Relaxed structures from a DFT study of these cases:
- solid Co(iPr-amd)2; molecular crystal, 2 formula units per primitive cell, an ordered model of a disordered crystal
- gaseous Co(iPr-amd)2; 2 formula units per primitive cell, an ordered model of a disordered crystal

They can include metastable forms, forms that only their symmetry keeps from distorting, and reference structures, such as a clean host or a free molecule. Many lattices were held, and may come from another functional.

The crystal (CoC16H34N4, net moment 6 μB), relaxed in rev-vdW-DF2 with the lattice free:
{"group": "C2/c", "cell": {"a": 13.072, "b": 9.501, "c": 15.423, "beta": 99.31}, "sites": [["C", "8f", 0.038, 0.2033, 0.5248], ["C", "8f", 0.0457, 0.3788, 0.8865], ["C", "8f", 0.0571, 0.2346, 0.9318], ["C", "8f", 0.1473, 0.0363, 0.8688], ["C", "8f", 0.1784, 0.29, 0.318], ["C", "8f", 0.1784, 0.1721, 0.1729], ["C", "8f", 0.1992, 0.1517, 0.2725], ["C", "8f", 0.2368, 0.0155, 0.9422], ["Co", "4e", 0, 0.0555, 0.75], ["H", "8f", 0.0229, 0.3783, 0.6657], ["H", "8f", 0.0282, 0.1047, 0.4869], ["H", "8f", 0.0358, 0.4631, 0.9337], ["H", "8f", 0.0516, 0.2889, 0.4797], ["H", "8f", 0.0963, 0.3202, 0.2987], ["H", "8f", 0.0974, 0.2058, 0.152], ["H", "8f", 0.1071, 0.1932, 0.576], ["H", "8f", 0.1139, 0.4038, 0.8559], ["H", "8f", 0.1261, 0.2372, 0.984], ["H", "8f", 0.1895, 0.0729, 0.1386], ["H", "8f", 0.1899, 0.4948, 0.084], ["H", "8f", 0.194, 0.2802, 0.3901], ["H", "8f", 0.2176, 0.3761, 0.7075], ["H", "8f", 0.226, 0.0822, 0.4782], ["H", "8f", 0.2277, 0.3748, 0.2986], ["H", "8f", 0.2306, 0.2525, 0.1531], ["H", "8f", 0.2443, 0.1024, 0.9897], ["N", "8f", 0.069, 0.1273, 0.8674], ["N", "8f", 0.1339, 0.0376, 0.2939]]}

A free molecule (16 C, 1 Co, 34 H and 4 N atoms, net moment 3 μB), relaxed in rev-vdW-DF2:
55
pbc="F F F"
H -0.572 0.505 3.708
H 0.411 1.875 4.305
H 1.037 0.813 3.008
H 0.014 3.998 1.205
H 1.387 2.908 1.523
H 0.743 3.941 2.834
H -3.4 -1.12 -1.627
H -3.417 -0.56 -3.327
H -1.892 -1.113 -2.574
H -1.557 2.666 -2.672
H -0.818 1.142 -3.225
H -2.363 1.696 -3.936
H 1.546 -3.155 2.622
H 0.102 -4.042 3.183
H 0.092 -2.254 3.12
H -2 -3.278 0.129
H -2.024 -2.322 1.63
H -1.998 -4.109 1.713
H 3.262 1.443 0.011
H 3.865 1.733 -1.648
H 2.125 1.913 -1.276
H 2.335 -1.383 -3.147
H 1.621 0.247 -3.185
H 3.369 0.032 -3.5
H -2.676 3.362 1.298
H -3.678 2.625 0.017
H -2.306 3.662 -0.417
H 2.246 -3.907 0.089
H 3.486 -2.651 0.325
H 2.93 -3.042 -1.313
H -1.409 2.652 2.778
H -3.491 1.367 -1.724
H 0.276 -4.119 0.682
H 3.699 -0.719 -1.136
N -0.833 1.388 1.193
N -1.745 0.781 -0.702
N 0.345 -2.027 0.435
N 1.66 -0.628 -0.617
C 0.132 1.297 3.411
C 0.468 3.334 1.957
C -2.834 -0.569 -2.394
C -1.776 1.64 -3.005
C 0.445 -3.165 2.611
C -1.622 -3.235 1.161
C 3.031 1.324 -1.058
C 2.517 -0.326 -2.899
C -2.652 2.901 0.303
C 2.601 -2.933 -0.268
C -0.492 2.2 2.346
C -2.527 0.852 -1.921
C -0.093 -3.195 1.174
C 2.784 -0.147 -1.397
C -1.748 1.698 0.27
C 1.536 -1.875 -0.151
Co -0.142 -0.12 0.076
